Relaxed structures from a DFT study of the fcc Rh(111) / 2 atomic planes of rock-salt TiN(001) / fcc Rh(111) junction

They can include metastable forms and reference structures, such as a clean host or a free molecule. Learned potentials proposed many of the starting structures, and made any amorphous part.

The stack (N22Rh160Ti22), relaxed in r2SCAN under constraints:
204
Lattice="9.6145 0 0 2.9341 10.3556 0 0 0 38" pbc="T T F"
Rh 4.054 0.24 6.5
Rh 6.641 0.887 6.5
Rh 9.228 1.534 6.5
Rh 2.2 2.181 6.5
Rh 4.787 2.829 6.5
Rh 7.374 3.476 6.5
Rh 9.961 4.123 6.5
Rh 2.934 4.77 6.5
Rh 5.521 5.418 6.5
Rh 8.108 6.065 6.5
Rh 10.695 6.712 6.5
Rh 3.667 7.359 6.5
Rh 6.254 8.006 6.5
Rh 8.841 8.654 6.5
Rh 11.428 9.301 6.5
Rh 4.401 9.948 6.5
Rh 8.124 0.451 8.698
Rh 1.096 1.098 8.698
Rh 3.683 1.745 8.698
Rh 6.27 2.392 8.698
Rh 8.857 3.04 8.698
Rh 1.83 3.687 8.698
Rh 4.417 4.334 8.698
Rh 7.004 4.981 8.698
Rh 9.591 5.628 8.698
Rh 2.563 6.276 8.698
Rh 5.15 6.923 8.698
Rh 7.737 7.57 8.698
Rh 10.324 8.217 8.698
Rh 3.297 8.865 8.698
Rh 5.884 9.512 8.698
Rh 8.471 10.159 8.698
Rh 9.217 7.113 10.849
Rh 11.807 7.77 10.842
Rh 4.781 8.43 10.833
Rh 7.372 9.087 10.831
Rh 9.958 9.741 10.838
Rh 9.613 0.035 10.854
Rh 2.586 0.679 10.879
Rh 5.17 1.317 10.903
Rh 7.759 1.959 10.907
Rh 10.348 2.604 10.908
Rh 3.317 3.249 10.914
Rh 5.899 3.891 10.906
Rh 8.484 4.53 10.89
Rh 11.069 5.174 10.879
Rh 4.04 5.814 10.87
Rh 6.627 6.46 10.855
Rh 10.704 6.677 13.033
Rh 3.682 7.337 12.987
Rh 6.266 7.995 12.954
Rh 8.847 8.654 12.955
Rh 11.434 9.313 12.972
Rh 4.409 9.954 13.016
Rh 4.068 0.224 13.09
Rh 6.659 0.847 13.14
Rh 4.799 2.815 13.13
Rh 7.376 3.467 13.12
Rh 9.953 4.117 13.116
Rh 2.922 4.768 13.12
Rh 5.505 5.388 13.118
Rh 8.104 6.023 13.07
Rh 9.253 1.501 13.162
Rh 2.228 2.157 13.157
Rh 7.743 7.584 15.086
Rh 10.33 8.227 15.058
Rh 3.303 8.86 15.094
Rh 5.164 6.962 15.176
Rh 5.88 9.472 15.19
Rh 6.294 2.402 15.29
Rh 8.857 3.069 15.292
Rh 1.809 3.74 15.286
Rh 2.561 6.361 15.382
Rh 8.477 10.072 15.396
Rh 8.159 0.431 15.486
Rh 1.162 1.107 15.505
Rh 3.776 1.726 15.473
Rh 4.337 4.377 15.48
Rh 6.948 4.988 15.514
Rh 9.568 5.656 15.488
Ti 7.35 7.237 17.446
Ti 10.312 8.229 17.417
Ti 3.663 9.226 17.447
Ti 4.481 6.306 17.508
Ti 6.538 10.159 17.508
Ti 6.463 0.779 17.56
Ti 9.293 1.698 17.628
Ti 2.555 2.596 17.603
Ti 5.532 3.509 17.619
Ti 1.629 5.332 17.568
N 9.359 6.306 17.591
N 2.625 7.234 17.569
N 8.395 9.226 17.565
N 11.279 10.155 17.585
N 1.599 0.728 17.654
N 4.475 1.659 17.686
N 3.616 4.447 17.684
Ti 8.415 4.411 17.65
N 6.492 5.378 17.66
N 5.508 8.231 17.673
N 7.414 2.594 17.868
N 10.287 3.512 17.866
N 10.318 8.23 19.442
N 7.422 7.308 19.515
N 3.597 9.154 19.51
N 6.454 0.665 19.689
N 2.605 2.567 19.662
N 5.478 3.542 19.676
N 1.638 5.44 19.693
N 4.502 6.371 19.652
Ti 9.333 6.427 19.731
Ti 2.585 7.319 19.702
Ti 5.506 8.231 19.726
Ti 8.44 9.142 19.685
Ti 11.31 10.037 19.712
N 6.521 10.092 19.653
Ti 1.587 0.637 19.8
Ti 4.432 1.602 19.844
N 9.332 1.583 19.769
Ti 3.647 4.505 19.841
N 8.371 4.523 19.772
Ti 6.502 5.475 19.803
Ti 7.344 2.535 19.906
Ti 10.354 3.569 19.904
Rh 6.793 0.134 21.812
Rh 10.93 5.948 21.819
Rh 3.929 6.59 21.832
Rh 7.113 9.854 21.826
Rh 9.41 0.825 21.877
Rh 8.313 5.25 21.873
Rh 6.48 7.243 22.003
Rh 9.033 7.907 22.038
Rh 11.614 8.577 22.038
Rh 4.559 9.228 22.006
Rh 2.397 1.465 22.089
Rh 5.708 4.595 22.062
Rh 4.984 2.09 22.196
Rh 3.122 3.983 22.184
Rh 7.573 2.735 22.262
Rh 10.152 3.348 22.254
Rh 5.338 0.522 24.234
Rh 6.83 5.703 24.224
Rh 9.422 6.345 24.173
Rh 2.397 7 24.167
Rh 4.98 7.652 24.202
Rh 7.555 8.315 24.215
Rh 10.131 8.964 24.208
Rh 3.092 9.615 24.218
Rh 5.682 10.248 24.223
Rh 7.936 1.166 24.275
Rh 0.916 1.821 24.326
Rh 1.644 4.448 24.334
Rh 4.233 5.081 24.281
Rh 3.507 2.483 24.362
Rh 6.088 3.139 24.379
Rh 8.671 3.802 24.37
Rh 5.341 6.169 26.444
Rh 7.93 6.808 26.426
Rh 10.519 7.453 26.424
Rh 3.491 8.096 26.42
Rh 6.073 8.742 26.427
Rh 8.658 9.382 26.433
Rh 11.242 10.023 26.446
Rh 1.277 0.311 26.463
Rh 3.865 0.952 26.468
Rh 6.454 1.602 26.48
Rh 9.044 2.257 26.486
Rh 2.018 2.917 26.494
Rh 4.607 3.573 26.501
Rh 7.196 4.23 26.499
Rh 9.784 4.881 26.486
Rh 2.758 5.527 26.464
Rh 6.828 0.121 28.635
Rh 9.415 0.768 28.635
Rh 2.388 1.415 28.635
Rh 4.975 2.063 28.635
Rh 7.562 2.71 28.635
Rh 10.149 3.357 28.635
Rh 3.121 4.004 28.635
Rh 5.708 4.651 28.635
Rh 8.295 5.299 28.635
Rh 10.882 5.946 28.635
Rh 3.855 6.593 28.635
Rh 6.442 7.24 28.635
Rh 9.029 7.888 28.635
Rh 11.616 8.535 28.635
Rh 4.588 9.182 28.635
Rh 7.175 9.829 28.635
Rh 5.345 0.557 30.833
Rh 7.932 1.204 30.833
Rh 0.905 1.852 30.833
Rh 3.492 2.499 30.833
Rh 6.079 3.146 30.833
Rh 8.666 3.793 30.833
Rh 1.638 4.44 30.833
Rh 4.225 5.088 30.833
Rh 6.812 5.735 30.833
Rh 9.399 6.382 30.833
Rh 2.372 7.029 30.833
Rh 4.959 7.677 30.833
Rh 7.546 8.324 30.833
Rh 10.133 8.971 30.833
Rh 3.105 9.618 30.833
Rh 5.692 10.265 30.833

The stack (N22Rh160Ti22), relaxed in r2SCAN under constraints:
204
Lattice="9.6145 0 0 2.9341 10.3556 0 0 0 38" pbc="T T F"
Rh 4.054 0.24 6.5
Rh 6.641 0.887 6.5
Rh 9.228 1.534 6.5
Rh 2.2 2.181 6.5
Rh 4.787 2.829 6.5
Rh 7.374 3.476 6.5
Rh 9.961 4.123 6.5
Rh 2.934 4.77 6.5
Rh 5.521 5.418 6.5
Rh 8.108 6.065 6.5
Rh 10.695 6.712 6.5
Rh 3.667 7.359 6.5
Rh 6.254 8.006 6.5
Rh 8.841 8.654 6.5
Rh 11.428 9.301 6.5
Rh 4.401 9.948 6.5
Rh 8.124 0.451 8.698
Rh 1.096 1.098 8.698
Rh 3.683 1.745 8.698
Rh 6.27 2.392 8.698
Rh 8.857 3.04 8.698
Rh 1.83 3.687 8.698
Rh 4.417 4.334 8.698
Rh 7.004 4.981 8.698
Rh 9.591 5.628 8.698
Rh 2.563 6.276 8.698
Rh 5.15 6.923 8.698
Rh 7.737 7.57 8.698
Rh 10.324 8.217 8.698
Rh 3.297 8.865 8.698
Rh 5.884 9.512 8.698
Rh 8.471 10.159 8.698
Rh 9.22 7.122 10.843
Rh 11.809 7.781 10.833
Rh 4.785 8.438 10.832
Rh 7.371 9.093 10.837
Rh 9.615 0.032 10.877
Rh 2.582 0.671 10.899
Rh 5.171 1.312 10.907
Rh 7.761 1.958 10.909
Rh 10.345 2.602 10.914
Rh 3.312 3.246 10.908
Rh 5.897 3.885 10.892
Rh 8.482 4.528 10.882
Rh 11.067 5.167 10.872
Rh 4.041 5.813 10.858
Rh 6.63 6.465 10.852
Rh 9.961 9.743 10.852
Rh 8.116 6.03 13.04
Rh 10.709 6.686 12.988
Rh 3.68 7.346 12.958
Rh 6.259 8.004 12.957
Rh 8.844 8.665 12.967
Rh 11.436 9.307 13.009
Rh 4.071 0.201 13.132
Rh 2.212 2.167 13.129
Rh 4.79 2.82 13.119
Rh 7.367 3.47 13.117
Rh 9.949 4.12 13.125
Rh 2.918 4.741 13.124
Rh 5.517 5.378 13.08
Rh 4.414 9.933 13.081
Rh 6.666 0.854 13.16
Rh 9.256 1.51 13.157
Rh 5.154 6.938 15.11
Rh 7.744 7.586 15.064
Rh 10.329 8.214 15.081
Rh 2.576 6.316 15.184
Rh 3.294 8.827 15.182
Rh 3.709 1.752 15.288
Rh 6.271 2.422 15.292
Rh 8.835 3.092 15.293
Rh 9.589 5.718 15.401
Rh 5.891 9.429 15.372
Rh 8.191 0.459 15.499
Rh 1.189 1.077 15.47
Rh 1.749 3.728 15.485
Rh 4.362 4.34 15.519
Rh 6.981 5.009 15.499
Rh 8.507 10.136 15.478
Ti 7.708 7.548 17.424
Ti 10.693 8.559 17.423
Ti 3.88 0.107 17.55
Ti 1.902 5.634 17.512
Ti 4.765 6.573 17.462
Ti 3.962 9.484 17.505
N 8.631 0.062 17.641
Ti 6.704 1.036 17.611
Ti 9.585 1.925 17.6
Ti 2.947 2.838 17.618
Ti 8.662 4.662 17.578
N 6.768 5.643 17.621
N 9.65 6.56 17.556
N 5.806 8.543 17.598
N 8.691 9.489 17.571
N 1.888 0.989 17.683
Ti 5.826 3.749 17.653
N 10.641 3.776 17.69
N 3.911 4.713 17.671
N 2.928 7.558 17.675
N 4.828 1.926 17.862
N 7.705 2.844 17.865
N 7.734 7.568 19.456
N 10.613 8.487 19.466
N 4.803 6.637 19.628
N 3.939 9.426 19.642
N 9.633 1.878 19.698
N 2.891 2.858 19.658
N 8.674 4.77 19.704
N 1.916 5.7 19.654
Ti 9.619 6.662 19.692
Ti 2.879 7.573 19.719
Ti 5.856 8.489 19.704
Ti 8.744 9.379 19.694
N 6.812 10.351 19.679
Ti 1.855 0.935 19.824
N 6.752 0.923 19.753
N 5.79 3.853 19.773
Ti 3.92 4.783 19.811
Ti 6.779 5.756 19.752
Ti 11.564 10.317 19.773
Ti 4.743 1.853 19.906
Ti 7.731 2.872 19.899
Ti 10.664 3.837 19.852
Rh 8.471 5.364 21.825
Rh 11.09 6.036 21.811
Rh 4.09 6.662 21.844
Rh 4.652 9.307 21.846
Rh 7.263 9.919 21.818
Rh 6.948 0.234 21.852
Rh 5.857 4.646 21.904
Rh 9.555 0.914 22.005
Rh 6.608 7.338 22.027
Rh 9.169 8 22.033
Rh 11.736 8.667 22.039
Rh 3.258 4.04 22.114
Rh 2.539 1.532 22.163
Rh 10.295 3.427 22.2
Rh 5.124 2.159 22.254
Rh 7.709 2.787 22.256
Rh 4.38 5.152 24.219
Rh 6.971 5.778 24.175
Rh 9.563 6.431 24.16
Rh 2.538 7.085 24.165
Rh 5.109 7.746 24.19
Rh 7.686 8.397 24.204
Rh 10.262 9.048 24.211
Rh 3.233 9.695 24.216
Rh 5.817 10.318 24.217
Rh 5.481 0.598 24.266
Rh 8.08 1.253 24.306
Rh 1.059 1.916 24.345
Rh 8.813 3.885 24.34
Rh 1.785 4.526 24.294
Rh 3.642 2.572 24.374
Rh 6.227 3.232 24.369
Rh 2.896 5.608 26.439
Rh 5.48 6.246 26.415
Rh 8.069 6.888 26.417
Rh 10.658 7.532 26.415
Rh 3.628 8.178 26.407
Rh 6.21 8.819 26.42
Rh 8.794 9.458 26.437
Rh 1.417 0.389 26.459
Rh 4.004 1.035 26.472
Rh 6.595 1.689 26.477
Rh 9.185 2.348 26.484
Rh 2.158 3.007 26.491
Rh 4.749 3.663 26.492
Rh 7.336 4.316 26.482
Rh 9.924 4.964 26.464
Rh 11.379 10.103 26.451
Rh 6.968 0.203 28.627
Rh 9.555 0.85 28.627
Rh 2.527 1.497 28.627
Rh 5.114 2.144 28.627
Rh 7.701 2.792 28.627
Rh 10.288 3.439 28.627
Rh 3.261 4.086 28.627
Rh 5.848 4.733 28.627
Rh 8.435 5.381 28.627
Rh 11.022 6.028 28.627
Rh 3.994 6.675 28.627
Rh 6.581 7.322 28.627
Rh 9.168 7.969 28.627
Rh 11.755 8.617 28.627
Rh 4.728 9.264 28.627
Rh 7.315 9.911 28.627
Rh 5.485 0.639 30.824
Rh 8.072 1.286 30.824
Rh 1.044 1.933 30.824
Rh 3.631 2.581 30.824
Rh 6.218 3.228 30.824
Rh 8.805 3.875 30.824
Rh 1.778 4.522 30.824
Rh 4.365 5.17 30.824
Rh 6.952 5.817 30.824
Rh 9.539 6.464 30.824
Rh 2.511 7.111 30.824
Rh 5.098 7.759 30.824
Rh 7.685 8.406 30.824
Rh 10.272 9.053 30.824
Rh 3.245 9.7 30.824
Rh 5.832 10.347 30.824

The stack (N22Rh160Ti22), relaxed in r2SCAN under constraints:
204
Lattice="9.6145 0 0 2.9341 10.3556 0 0 0 38" pbc="T T F"
Rh 5.823 0.484 6.5
Rh 8.41 1.132 6.5
Rh 1.383 1.779 6.5
Rh 3.97 2.426 6.5
Rh 6.557 3.073 6.5
Rh 9.144 3.72 6.5
Rh 2.116 4.368 6.5
Rh 4.703 5.015 6.5
Rh 7.29 5.662 6.5
Rh 9.877 6.309 6.5
Rh 2.85 6.957 6.5
Rh 5.437 7.604 6.5
Rh 8.024 8.251 6.5
Rh 10.611 8.898 6.5
Rh 3.583 9.545 6.5
Rh 6.17 10.193 6.5
Rh 7.306 0.048 8.698
Rh 0.278 0.695 8.698
Rh 2.865 1.343 8.698
Rh 5.452 1.99 8.698
Rh 8.039 2.637 8.698
Rh 1.012 3.284 8.698
Rh 3.599 3.931 8.698
Rh 6.186 4.579 8.698
Rh 8.773 5.226 8.698
Rh 1.745 5.873 8.698
Rh 4.332 6.52 8.698
Rh 6.92 7.168 8.698
Rh 9.507 7.815 8.698
Rh 2.479 8.462 8.698
Rh 5.066 9.109 8.698
Rh 7.653 9.756 8.698
Rh 3.226 5.419 10.847
Rh 5.816 6.079 10.84
Rh 8.405 6.737 10.834
Rh 10.995 7.392 10.834
Rh 3.967 8.045 10.845
Rh 1.766 0.261 10.908
Rh 4.354 0.904 10.911
Rh 6.938 1.55 10.915
Rh 9.521 2.191 10.902
Rh 2.491 2.832 10.885
Rh 5.075 3.476 10.871
Rh 7.662 4.117 10.863
Rh 10.25 4.765 10.852
Rh 6.556 8.693 10.864
Rh 9.141 9.336 10.889
Rh 11.725 9.973 10.91
Rh 4.71 4.982 13.012
Rh 7.304 5.646 12.975
Rh 9.887 6.301 12.953
Rh 2.857 6.961 12.959
Rh 5.443 7.613 12.991
Rh 8.03 8.253 13.04
Rh 8.42 1.12 13.131
Rh 1.383 1.771 13.119
Rh 3.957 2.422 13.114
Rh 6.544 3.064 13.101
Rh 9.13 3.689 13.102
Rh 2.113 4.327 13.057
Rh 10.626 8.879 13.113
Rh 5.849 0.457 13.16
Rh 3.602 9.506 13.15
Rh 6.193 10.161 13.166
Rh 1.756 5.887 15.073
Rh 4.341 6.507 15.073
Rh 6.925 7.148 15.133
Rh 8.783 5.257 15.154
Rh 9.503 7.764 15.227
Rh 0.305 0.712 15.29
Rh 2.866 1.377 15.292
Rh 5.434 2.04 15.287
Rh 6.186 4.632 15.286
Rh 2.49 8.378 15.427
Rh 7.401 0.039 15.475
Rh 7.967 2.682 15.473
Rh 0.964 3.294 15.505
Rh 3.582 3.967 15.473
Rh 5.106 9.096 15.503
Rh 7.725 9.763 15.518
Ti 11.002 5.616 17.428
Ti 4.379 6.651 17.429
Ti 5.281 3.727 17.549
Ti 8.116 4.696 17.502
Ti 7.314 7.593 17.482
Ti 10.184 8.539 17.522
Ti 3.332 0.063 17.631
Ti 6.211 0.979 17.604
Ti 9.188 1.89 17.617
Ti 2.456 2.779 17.638
N 10.14 3.754 17.644
N 3.398 4.682 17.568
N 6.283 5.647 17.646
N 2.437 7.613 17.561
N 5.322 8.529 17.629
Ti 3.426 9.513 17.568
N 8.129 0.038 17.689
N 7.264 2.832 17.682
N 9.153 6.619 17.678
N 8.178 9.459 17.673
N 1.453 0.972 17.868
N 4.329 1.895 17.863
N 11.088 5.685 19.468
N 4.35 6.608 19.464
N 7.288 7.542 19.643
N 6.264 0.961 19.654
N 9.134 1.934 19.687
N 5.277 3.826 19.688
N 8.153 4.748 19.65
Ti 3.346 4.801 19.694
Ti 6.229 5.691 19.715
Ti 9.206 6.601 19.727
Ti 2.471 7.517 19.7
N 10.173 8.477 19.658
N 3.415 9.406 19.702
N 2.404 2.898 19.763
Ti 7.301 2.884 19.831
Ti 10.136 3.853 19.783
Ti 5.31 8.423 19.763
Ti 8.166 9.396 19.809
N 6.299 10.323 19.771
Ti 1.425 0.93 19.902
Ti 4.416 1.964 19.904
Ti 11.037 10.342 19.85
Rh 4.837 4.286 21.826
Rh 10.624 8.172 21.813
Rh 3.629 8.84 21.828
Rh 2.219 3.613 21.859
Rh 7.449 4.898 21.859
Rh 8.014 7.541 21.855
Rh 6.245 9.558 21.905
Rh 9.229 2.948 22.045
Rh 9.982 5.54 22.045
Rh 2.934 6.203 22.039
Rh 5.496 6.868 22.042
Rh 8.847 10.172 22.104
Rh 8.49 0.432 22.199
Rh 6.632 2.323 22.177
Rh 1.459 1.073 22.259
Rh 4.045 1.693 22.259
Rh 6.285 3.891 24.23
Rh 8.871 4.516 24.231
Rh 1.843 5.158 24.218
Rh 4.417 5.809 24.212
Rh 6.995 6.46 24.201
Rh 9.566 7.123 24.171
Rh 2.541 7.775 24.165
Rh 5.132 8.429 24.181
Rh 7.724 9.057 24.218
Rh 1.09 2.598 24.319
Rh 3.688 3.253 24.274
Rh 10.319 9.683 24.292
Rh 3.291 10.322 24.341
Rh 2.943 0.619 24.372
Rh 5.528 1.279 24.379
Rh 8.111 1.935 24.356
Rh 3.309 4.748 26.446
Rh 5.894 5.389 26.429
Rh 8.477 6.03 26.416
Rh 11.061 6.676 26.421
Rh 4.034 7.319 26.424
Rh 6.624 7.962 26.421
Rh 9.208 8.6 26.442
Rh 4.42 0.188 26.497
Rh 7.01 0.843 26.498
Rh 9.599 1.501 26.492
Rh 2.574 2.161 26.484
Rh 5.165 2.815 26.479
Rh 7.753 3.463 26.468
Rh 10.34 4.105 26.46
Rh 11.794 9.243 26.468
Rh 4.768 9.891 26.486
Rh 8.495 0.413 28.633
Rh 1.468 1.06 28.633
Rh 4.055 1.707 28.633
Rh 6.642 2.354 28.633
Rh 9.229 3.001 28.633
Rh 2.201 3.649 28.633
Rh 4.788 4.296 28.633
Rh 7.375 4.943 28.633
Rh 9.963 5.59 28.633
Rh 2.935 6.238 28.633
Rh 5.522 6.885 28.633
Rh 8.109 7.532 28.633
Rh 10.696 8.179 28.633
Rh 3.668 8.826 28.633
Rh 6.256 9.474 28.633
Rh 8.843 10.121 28.633
Rh 2.951 0.624 30.831
Rh 5.538 1.271 30.831
Rh 8.125 1.918 30.831
Rh 1.097 2.565 30.831
Rh 3.684 3.212 30.831
Rh 6.271 3.86 30.831
Rh 8.858 4.507 30.831
Rh 1.831 5.154 30.831
Rh 4.418 5.801 30.831
Rh 7.005 6.449 30.831
Rh 9.592 7.096 30.831
Rh 2.564 7.743 30.831
Rh 5.151 8.39 30.831
Rh 7.738 9.037 30.831
Rh 10.325 9.685 30.831
Rh 3.298 10.332 30.831

The stack (N22Rh156Ti22), relaxed in r2SCAN under constraints:
200
Lattice="9.6145 0 0 2.9341 10.3556 0 0 0 38" pbc="T T F"
Rh 4.054 0.24 6.5
Rh 6.641 0.887 6.5
Rh 9.228 1.534 6.5
Rh 2.2 2.181 6.5
Rh 4.787 2.829 6.5
Rh 7.374 3.476 6.5
Rh 9.961 4.123 6.5
Rh 2.934 4.77 6.5
Rh 5.521 5.418 6.5
Rh 8.108 6.065 6.5
Rh 10.695 6.712 6.5
Rh 3.667 7.359 6.5
Rh 6.254 8.006 6.5
Rh 8.841 8.654 6.5
Rh 11.428 9.301 6.5
Rh 4.401 9.948 6.5
Rh 8.124 0.451 8.698
Rh 1.096 1.098 8.698
Rh 3.683 1.745 8.698
Rh 6.27 2.392 8.698
Rh 8.857 3.04 8.698
Rh 1.83 3.687 8.698
Rh 4.417 4.334 8.698
Rh 7.004 4.981 8.698
Rh 9.591 5.628 8.698
Rh 2.563 6.276 8.698
Rh 5.15 6.923 8.698
Rh 7.737 7.57 8.698
Rh 10.324 8.217 8.698
Rh 3.297 8.865 8.698
Rh 5.884 9.512 8.698
Rh 8.471 10.159 8.698
Rh 9.612 0.029 10.838
Rh 7.366 9.075 10.837
Rh 9.958 9.729 10.832
Rh 2.582 0.68 10.853
Rh 5.172 1.327 10.874
Rh 7.756 1.967 10.891
Rh 10.345 2.604 10.906
Rh 3.316 3.252 10.909
Rh 5.902 3.898 10.911
Rh 8.488 4.541 10.9
Rh 11.072 5.181 10.894
Rh 4.041 5.826 10.882
Rh 6.626 6.468 10.865
Rh 9.215 7.106 10.861
Rh 11.805 7.76 10.854
Rh 4.779 8.416 10.851
Rh 4.056 0.244 13.007
Rh 6.267 7.982 13.003
Rh 8.856 8.637 12.962
Rh 11.44 9.293 12.963
Rh 4.406 9.953 12.986
Rh 6.651 0.877 13.058
Rh 9.245 1.495 13.112
Rh 7.387 3.455 13.112
Rh 9.969 4.114 13.116
Rh 2.929 4.766 13.118
Rh 5.507 5.418 13.105
Rh 8.1 6.043 13.098
Rh 10.691 6.675 13.088
Rh 3.673 7.327 13.056
Rh 2.221 2.144 13.162
Rh 4.809 2.801 13.163
Rh 10.332 8.235 15.125
Rh 3.307 8.876 15.115
Rh 5.898 9.504 15.118
Rh 8.475 10.13 15.148
Rh 7.751 7.608 15.208
Rh 8.129 0.386 15.298
Rh 8.876 3.046 15.29
Rh 1.828 3.712 15.288
Rh 4.42 4.383 15.283
Rh 6.984 5.018 15.327
Rh 5.161 6.978 15.417
Rh 1.111 1.061 15.473
Rh 3.731 1.749 15.5
Rh 6.347 2.385 15.484
Rh 9.539 5.639 15.513
Rh 2.544 6.294 15.502
Ti 6.062 0.34 17.466
Ti 8.947 1.347 17.543
Ti 6.986 6.861 17.541
Ti 9.869 7.821 17.479
Ti 3.153 8.767 17.473
Ti 6.094 9.771 17.46
N 1.199 0.362 17.619
N 4.072 1.284 17.643
N 6.954 2.223 17.641
Ti 2.147 2.282 17.597
Ti 5.022 3.181 17.58
Ti 7.985 4.084 17.58
Ti 10.925 4.988 17.64
Ti 4.168 5.906 17.627
N 5.123 7.817 17.629
N 8.984 5.946 17.654
N 2.245 6.886 17.663
N 7.996 8.794 17.706
N 10.87 9.75 17.665
N 6.077 5.008 17.83
N 9.874 3.181 17.901
N 3.166 4.085 17.852
N 6.011 0.316 19.594
N 8.902 1.262 19.62
N 7.035 6.916 19.642
N 9.929 7.867 19.611
N 3.193 8.802 19.587
N 6.055 9.744 19.579
Ti 1.188 0.316 19.737
Ti 6.938 2.131 19.724
N 2.172 2.192 19.677
N 5.066 3.12 19.676
N 4.173 5.992 19.684
Ti 8.958 6.047 19.75
Ti 8.001 8.84 19.729
Ti 10.87 9.726 19.718
Ti 4.067 1.223 19.768
N 7.936 4.075 19.75
N 10.903 5.061 19.751
Ti 2.25 6.941 19.814
Ti 5.136 7.885 19.754
Ti 9.846 3.169 19.934
Ti 3.189 4.053 19.863
Ti 6.1 5.013 19.878
Rh 3.159 8.801 21.647
Rh 6.009 9.768 21.641
Rh 6.017 0.386 21.655
Rh 8.851 1.116 21.662
Rh 2.026 2.068 21.704
Rh 4.727 2.944 21.707
Rh 4.504 6.191 21.698
Rh 7.185 7.203 21.687
Rh 9.908 7.971 21.678
Rh 7.453 3.416 21.784
Rh 1.98 5.175 21.766
Rh 9.071 5.28 22.018
Rh 4.712 1.099 23.847
Rh 7.321 1.722 23.838
Rh 2.143 0.445 23.883
Rh 9.921 2.388 23.868
Rh 2.915 3.061 23.913
Rh 6.148 6.252 23.911
Rh 8.752 6.956 23.94
Rh 11.377 7.557 23.853
Rh 4.35 8.188 23.869
Rh 6.925 8.842 23.894
Rh 9.522 9.49 23.897
Rh 12.118 10.127 23.89
Rh 5.528 3.694 23.982
Rh 3.566 5.598 23.963
Rh 8.05 4.331 24.126
Rh 10.619 4.956 24.081
Rh 3.62 0.006 26.103
Rh 6.202 0.65 26.104
Rh 8.799 1.291 26.101
Rh 1.777 1.94 26.113
Rh 4.366 2.586 26.124
Rh 5.08 5.181 26.141
Rh 10.262 6.494 26.142
Rh 3.238 7.131 26.108
Rh 5.824 7.776 26.113
Rh 8.411 8.437 26.119
Rh 11.002 9.068 26.104
Rh 3.972 9.71 26.099
Rh 6.942 3.215 26.168
Rh 9.535 3.856 26.185
Rh 2.504 4.52 26.164
Rh 7.663 5.85 26.167
Rh 7.694 0.213 28.299
Rh 0.666 0.861 28.299
Rh 3.253 1.508 28.299
Rh 5.841 2.155 28.299
Rh 8.428 2.802 28.299
Rh 1.4 3.45 28.299
Rh 3.987 4.097 28.299
Rh 6.574 4.744 28.299
Rh 9.161 5.391 28.299
Rh 2.134 6.038 28.299
Rh 4.721 6.686 28.299
Rh 7.308 7.333 28.299
Rh 9.895 7.98 28.299
Rh 2.867 8.627 28.299
Rh 5.454 9.275 28.299
Rh 8.041 9.922 28.299
Rh 2.149 0.424 30.497
Rh 4.736 1.072 30.497
Rh 7.323 1.719 30.497
Rh 9.91 2.366 30.497
Rh 2.883 3.013 30.497
Rh 5.47 3.661 30.497
Rh 8.057 4.308 30.497
Rh 10.644 4.955 30.497
Rh 3.616 5.602 30.497
Rh 6.203 6.249 30.497
Rh 8.79 6.897 30.497
Rh 11.377 7.544 30.497
Rh 4.35 8.191 30.497
Rh 6.937 8.838 30.497
Rh 9.524 9.486 30.497
Rh 12.111 10.133 30.497
